Relaxed structures: Ia-3 AgSbF6(110) on P63/m Si3N4(10-10)

1 cell of AgSbF6(110) on 3 of Si3N4(10-10), with [1-11] along [1-213]; the film is strained by +4.9% and −2.9% in the plane and −0.5% along its normal. The learned potential PET-MAD placed the film on the substrate, for up to three pairs of terminations. DFT then relaxed up to 6 Å on each side of the interface, with the rest of the substrate held and the rest of the film rigid, and the same atoms of each slab alone.

The interface (12 Ag, 72 F, 72 N, 12 Sb and 54 Si atoms), relaxed in r2SCAN+rVV10:
222
Lattice="2.9027 7.5971 0 -8.7082 0 0 0 0 53.76" pbc="T T F"
N -6.529 3.792 6.869
N -3.626 3.792 6.869
N -0.723 3.792 6.869
N -3.63 6.566 6.987
N -0.727 6.566 6.987
N 2.175 6.566 6.987
Si -5.082 7.366 7.048
Si -2.179 7.366 7.048
Si 0.724 7.366 7.048
N -7.983 1.39 7.17
N -5.08 1.39 7.17
N -2.178 1.39 7.17
Si -6.531 2.332 7.575
Si -3.629 2.332 7.575
Si -0.726 2.332 7.575
Si -6.53 5.009 7.942
Si -3.628 5.009 7.942
Si -0.725 5.009 7.942
N -5.079 5.274 8.898
N -2.177 5.274 8.898
N 0.726 5.274 8.898
N -6.531 2.349 9.331
N -3.628 2.349 9.331
N -0.725 2.349 9.331
Si -5.079 2.409 10.274
Si -2.177 2.409 10.274
Si 0.726 2.409 10.274
Si -5.081 5.399 10.634
Si -2.179 5.399 10.634
Si 0.724 5.399 10.634
N -3.63 6.233 11.076
N -0.728 6.233 11.076
N 2.175 6.233 11.076
N -7.983 1.015 11.293
N -5.08 1.015 11.293
N -2.177 1.015 11.293
N -5.08 3.803 11.298
N -2.177 3.803 11.298
N 0.725 3.803 11.298
Si -6.531 0.215 11.785
Si -3.628 0.215 11.785
Si -0.726 0.215 11.785
Si -5.08 3.583 13.021
Si -2.177 3.583 13.021
Si 0.726 3.583 13.021
N -6.531 0 13.5
N -3.628 0 13.5
N -0.726 0 13.5
N -6.531 2.776 13.52
N -3.628 2.776 13.52
N -0.726 2.776 13.52
N -5.08 5.169 13.721
N -2.177 5.169 13.721
N 0.726 5.169 13.721
Si -3.628 6.005 14.17
Si -0.726 6.005 14.17
Si 2.177 6.005 14.17
Si -6.531 1.377 14.543
Si -3.628 1.377 14.543
Si -0.726 1.377 14.543
N -7.982 1.406 15.492
N -5.08 1.406 15.492
N -2.177 1.406 15.492
N -3.628 6.191 15.894
N -0.726 6.191 15.894
N 2.177 6.191 15.894
Si -5.08 6.22 16.842
Si -2.177 6.22 16.842
Si 0.726 6.22 16.842
Si -7.982 1.592 17.215
Si -5.08 1.592 17.215
Si -2.177 1.592 17.215
N -6.531 2.428 17.664
N -3.628 2.428 17.664
N -0.726 2.428 17.664
N -7.982 0 17.886
N -5.08 0 17.886
N -2.177 0 17.886
N -5.08 4.821 17.865
N -2.177 4.821 17.865
N 0.726 4.821 17.865
Si -6.531 4.014 18.364
Si -3.628 4.014 18.364
Si -0.726 4.014 18.364
Si -5.08 7.382 19.6
Si -2.177 7.382 19.6
Si 0.726 7.382 19.6
N -6.531 3.783 20.081
N -3.626 3.802 20.089
N -0.728 3.799 20.088
N -3.627 6.585 20.105
N -0.728 6.576 20.095
N 2.179 6.569 20.088
N -5.054 1.38 20.244
N -8.002 1.379 20.25
N -2.175 1.365 20.343
Si -6.526 2.164 20.692
Si -3.632 2.211 20.769
Si -0.719 2.211 20.77
Si -6.527 5.172 21.106
Si -3.628 5.186 21.128
Si -0.731 5.184 21.123
N 0.727 5.227 22.05
N -5.081 5.215 22.064
N -2.179 5.212 22.076
N -6.517 2.094 22.394
N -3.66 2.362 22.525
N -0.69 2.373 22.522
Si -5.152 2.3 23.417
Si 0.815 2.325 23.394
Si -2.179 2.397 23.478
Si -2.191 5.228 23.82
Si -5.149 5.295 23.805
Si 0.819 5.31 23.778
N 2.189 6.231 24.246
N -5.73 3.707 24.332
N 1.389 3.73 24.307
N -0.69 6.043 24.274
N -3.661 6.059 24.289
N -2.182 0.924 24.41
N -5.071 0.875 24.473
N -7.952 0.966 24.47
N -2.204 3.703 24.504
Si -3.597 0.072 24.783
Si -6.548 0.067 24.91
Si -0.71 0.19 24.889
Ag -1.114 3.805 26.339
F -0.59 7.439 26.445
F -0.709 0.125 26.482
F -3.695 7.491 26.495
F -5.561 5.127 27.225
F 0.547 4.756 27.347
F -2.578 2.031 27.603
F -5.062 1.241 27.978
Sb -6.548 3.722 28.156
Sb -3.387 0.572 28.463
F -1.184 6.47 28.742
Ag -5.138 6.859 28.738
F 1.224 7.465 28.812
F -4.817 3.607 29.187
F 1.756 4.956 29.607
F -0.557 2.685 29.683
F -3.276 7.418 30.074
F -3.46 1.209 30.215
F -2.542 4.81 30.388
F -6.99 2.403 30.958
F -0.187 0.515 31.149
F -4.835 5.679 31.298
Ag -4.335 3.027 31.444
Sb -0.103 2.391 31.496
Sb -3.011 6.22 31.539
Ag 1.396 6.099 31.651
F -1.215 6.741 31.745
F -0.049 4.251 31.868
F -1.916 2.398 32.039
F -3.59 7.596 32.709
F -2.919 4.995 32.988
F -5.831 3.647 33.113
F 0.379 2.085 33.316
F 0.968 7.539 33.465
F -4.16 1.479 33.698
F -5.415 6.013 34.252
F 0.935 4.756 34.548
F -1.294 6.599 34.641
Ag -7.41 0.505 34.898
Sb -3.051 0.503 34.9
Sb -5.958 4.304 34.896
Ag -1.598 4.301 34.893
F -1.908 2.005 35.165
F -4.142 3.856 35.236
F -6.5 2.593 35.531
F 0.959 7.121 36.099
F -4.172 1.067 36.334
F -3.585 6.522 36.472
F -6.093 4.96 36.678
F -0.294 3.634 36.815
F 0.389 1.021 37.086
F -1.25 6.153 37.683
F -3.182 4.33 37.917
F -1.96 1.849 38.041
Ag -4.49 2.39 38.288
Sb -0.149 2.411 38.272
Sb -3.058 6.198 38.268
Ag 1.289 6.19 38.273
F -7.047 2.97 38.505
F -5.833 0.47 38.616
F -4.865 6.24 38.855
F -0.687 3.797 39.457
F -0.017 1.197 39.736
F -0.026 7.446 39.861
F -2.524 5.883 40.064
F -4.838 3.74 40.212
F 1.645 5.278 40.446
F -2.512 2.215 41
F -4.848 0.947 41.311
F -7.103 2.781 41.396
Ag -7.31 0.423 41.493
Sb -3.029 0.502 41.639
Sb -5.97 4.283 41.648
Ag -1.738 4.323 41.744
F -4.801 5.762 41.921
F -1.218 0.055 42
F -0.653 6.393 42.308
F -4.899 3.3 42.877
F 1.625 4.86 43.07
F -0.703 2.858 43.329
F -3.144 1.171 43.416
F -3.325 7.583 43.622
F -2.651 5.031 43.902
Ag 1.034 6.489 44.709
F -7.21 2.596 44.774
F -0.459 0.74 44.897
F -4.993 5.878 44.944
Ag -4.846 2.012 44.955
Sb -3.174 6.389 45.132
Sb -0.371 2.632 45.201
F -1.345 7.019 45.245
F -0.224 4.526 45.375
F -2.245 2.635 45.527
F -6.478 0.296 46.215
F -2.95 5.255 46.599
F 0.004 2.37 47.011

The strained slab of Ia-3 AgSbF6(110) alone (12 Ag, 72 F and 12 Sb atoms), relaxed in r2SCAN+rVV10:
96
Lattice="2.9027 7.5971 0 -8.7082 0 0 0 0 34.56" pbc="T T F"
F -3.035 0.17 6.875
F -5.112 3.714 7.264
F 1.301 5.144 7.627
F -2.618 2.422 8.334
F -4.998 1.009 8.503
F -7.318 2.721 8.533
Sb -3.153 0.619 8.677
Sb -6.155 4.245 8.711
Ag -1.031 4.168 8.846
F -1.323 0.162 8.949
F -5.079 5.796 8.963
F -0.751 6.432 9.169
Ag -7.577 0.522 9.261
F -5.055 3.322 9.952
F 1.451 4.756 10.204
F -0.622 2.43 10.446
F -3.24 1.047 10.539
F -3.11 7.138 10.781
F -2.422 4.539 11.029
F -6.999 2.119 11.634
F -0.172 0.254 11.857
F -4.734 5.351 12.007
Ag -4.354 2.38 12.128
Sb -0.088 2.116 12.24
Sb -2.929 5.926 12.225
Ag 1.521 5.794 12.355
F -1.131 6.463 12.436
F -0.01 3.977 12.6
F -1.889 2.127 12.817
F -3.488 7.308 13.409
F -2.818 4.708 13.687
F -5.729 3.359 13.813
F 0.48 1.797 14.016
F 1.069 7.251 14.164
F -4.059 1.191 14.398
F -5.313 5.725 14.952
F 1.037 4.468 15.247
F -1.192 6.311 15.341
Ag -7.309 0.217 15.597
Sb -2.95 0.215 15.6
Sb -5.856 4.016 15.596
Ag -1.496 4.013 15.592
F -1.806 1.717 15.865
F -4.041 3.568 15.936
F -6.399 2.305 16.231
F 1.06 6.833 16.798
F -4.071 0.779 17.033
F -3.483 6.234 17.172
F -5.992 4.672 17.378
F -0.192 3.346 17.515
F -8.218 0.733 17.786
F -1.148 5.865 18.383
F -3.081 4.042 18.616
F -1.858 1.561 18.741
Ag -4.388 2.102 18.987
Sb -0.047 2.123 18.971
Sb -2.957 5.91 18.968
Ag 1.391 5.902 18.973
F -6.946 2.682 19.204
F -5.732 0.182 19.316
F -4.763 5.952 19.555
F -0.585 3.509 20.157
F 0.085 0.909 20.435
F 0.076 7.158 20.561
F -2.422 5.595 20.764
F -4.736 3.452 20.912
F 1.747 4.99 21.146
F -2.41 1.927 21.7
F -4.746 0.659 22.011
F -7.002 2.493 22.096
Ag -7.208 0.135 22.192
Sb -2.927 0.214 22.339
Sb -5.868 3.995 22.348
Ag -1.636 4.035 22.444
F -4.699 5.474 22.621
F 1.786 7.364 22.699
F -0.551 6.104 23.007
F -4.798 3.012 23.576
F 1.727 4.572 23.769
F -0.602 2.57 24.029
F -3.043 0.883 24.116
F -3.223 7.295 24.322
F -2.55 4.743 24.602
Ag 1.136 6.201 25.408
F -7.109 2.308 25.473
F -0.357 0.452 25.597
F -4.891 5.59 25.644
Ag -4.745 1.724 25.655
Sb -3.072 6.101 25.831
Sb -0.27 2.344 25.901
F -1.244 6.731 25.945
F -0.122 4.238 26.075
F -2.143 2.347 26.226
F -6.376 0.008 26.915
F -2.849 4.967 27.299
F 0.105 2.082 27.71
